Relaxed structures from a DFT study of the aqueous equilibrium [Co(H2O)6]²⁺ + C3H10N2 ⇌ [Co(C3H10N2)(H2O)4]²⁺ + 2 H2O; ligand, in any protonation state: 1,3-diaminopropane

They can include metastable forms and fragments. Learned potentials proposed many of the starting structures.

A dissolved species (3 C, 1 Co, 18 H, 2 N and 4 O atoms, charge +2, quartet), relaxed in B3LYP-D4 in a continuum of water:
28
pbc="F F F"
Co 0.792 -0.094 0.497
N 0.42 0.39 -1.541
C -0.902 0.964 -1.88
C -2.06 0.066 -1.454
C -2.288 -0.044 0.05
N -1.203 -0.781 0.738
H 0.562 -0.462 -2.092
H 1.152 1.035 -1.85
H -0.964 1.147 -2.966
H -0.983 1.942 -1.38
H -2.981 0.472 -1.902
H -1.926 -0.943 -1.886
H -2.346 0.962 0.494
H -3.256 -0.538 0.238
H -1.22 -1.759 0.435
H -1.402 -0.81 1.741
O 2.865 0.542 0.424
O 1.485 -2.074 -0.046
O 0.417 1.959 1.046
O 1.217 -0.543 2.567
H 1.093 -1.468 2.832
H 3.495 -0.149 0.162
H 0.634 2.183 1.965
H 1.887 -2.591 0.671
H 3.048 1.291 -0.166
H 0.839 -2.669 -0.461
H 2.114 -0.31 2.857
H -0.488 2.279 0.908

A dissolved species (3 C, 1 Co, 16 H, 2 N and 3 O atoms, charge +2, quartet), relaxed in B3LYP-D4 in a continuum of water:
25
pbc="F F F"
Co 0.537 0.821 -0.209
N -1.14 -0.078 -1.02
C -1.302 -1.502 -0.621
C -1.386 -1.687 0.892
C -0.099 -1.425 1.673
N 0.278 0.012 1.682
H -1.124 -0.01 -2.041
H -1.969 0.449 -0.723
H -2.213 -1.91 -1.089
H -0.444 -2.06 -1.026
H -1.678 -2.732 1.079
H -2.201 -1.061 1.299
H -0.221 -1.783 2.708
H 0.737 -1.986 1.225
H 1.134 0.134 2.231
H -0.442 0.546 2.179
O 0.893 1.661 -2.239
O 2.359 -0.075 -0.616
O 0.641 2.806 0.361
H 0.511 3.498 -0.308
H 0.149 2.154 -2.62
H 2.58 -0.885 -0.128
H 1.649 2.266 -2.298
H 2.597 -0.242 -1.543
H 0.153 3.091 1.152

A dissolved species (3 C, 1 Co, 18 H, 2 N and 4 O atoms, charge +2, quartet), relaxed in B3LYP-D4 in a continuum of water:
28
pbc="F F F"
Co 0.808 -0.156 0.471
N 0.433 0.339 -1.554
C -0.881 0.936 -1.885
C -2.047 0.044 -1.47
C -2.283 -0.072 0.033
N -1.205 -0.813 0.728
H 0.567 -0.51 -2.11
H 1.176 0.975 -1.857
H -0.941 1.135 -2.968
H -0.949 1.906 -1.369
H -2.963 0.459 -1.919
H -1.918 -0.964 -1.907
H -2.345 0.932 0.479
H -3.253 -0.567 0.212
H -1.232 -1.792 0.429
H -1.409 -0.833 1.73
O 2.906 0.39 0.389
O 1.528 -2.096 -0.179
O 0.406 1.852 1.138
O 1.253 -0.723 2.509
H 2.184 -0.61 2.762
H 3.352 0.183 -0.448
H 0.66 2.043 2.055
H 1.967 -2.62 0.51
H 3.085 1.331 0.548
H 0.862 -2.688 -0.566
H 0.742 -0.266 3.196
H -0.502 2.182 1.044

A dissolved species with 12 outer waters (3 C, 1 Co, 42 H, 2 N and 16 O atoms, charge +2, quartet), relaxed in B3LYP-D4 in a continuum of water:
64
pbc="F F F"
Co -0.462 0.49 -0.1
N -0.754 0.755 -2.195
C -1.95 1.529 -2.596
C -3.249 0.942 -2.046
C -3.465 1.095 -0.543
N -2.55 0.252 0.258
H -0.814 -0.177 -2.617
H 0.077 1.184 -2.606
H -2.014 1.574 -3.697
H -1.825 2.562 -2.236
H -4.083 1.45 -2.554
H -3.322 -0.125 -2.326
H -3.303 2.143 -0.247
H -4.512 0.847 -0.301
H -2.774 -0.732 0.092
H -2.737 0.408 1.25
O 1.694 0.707 -0.423
O -0.292 -1.701 -0.376
O -0.528 2.573 0.328
O -0.106 0.024 2.004
H -0.345 -0.92 2.153
H 2.3 0.103 0.074
H 0.354 2.96 0.528
H -0.778 -2.148 0.354
H 1.959 0.598 -1.374
H -0.654 -2.023 -1.241
H 0.816 0.148 2.358
H -1.149 2.871 1.041
O 1.86 -2.357 -3.234
H 2.091 -2.677 -2.327
H 2.362 -2.91 -3.852
O 2.154 -2.905 -0.563
H 2.096 -3.824 -0.26
H 1.257 -2.513 -0.407
O 2.343 0.348 -3.024
H 2.231 -0.622 -3.174
H 3.275 0.529 -3.217
O -2.056 0.989 3.656
H -1.267 0.69 3.136
H -1.747 1.089 4.569
O 3.488 -0.953 0.814
H 4.337 -0.732 0.363
H 3.133 -1.763 0.378
O -1.269 -2.477 2.043
H -0.975 -3.262 2.527
H -2.112 -2.18 2.474
O -0.878 -2.335 -2.937
H 0.071 -2.448 -3.186
H -1.315 -3.165 -3.178
O 2.144 3.214 0.581
H 2.492 3.128 1.482
H 2.152 2.297 0.214
O 2.39 0.31 2.962
H 2.674 1.236 2.917
H 2.886 -0.145 2.24
O 5.849 -0.234 -0.422
H 5.818 0.693 -0.707
H 6.027 -0.73 -1.237
O -2.339 3.309 2.218
H -2.294 2.542 2.839
H -2.085 4.081 2.746
O -3.474 -1.353 3.17
H -3.054 -0.503 3.444
H -3.799 -1.753 3.991
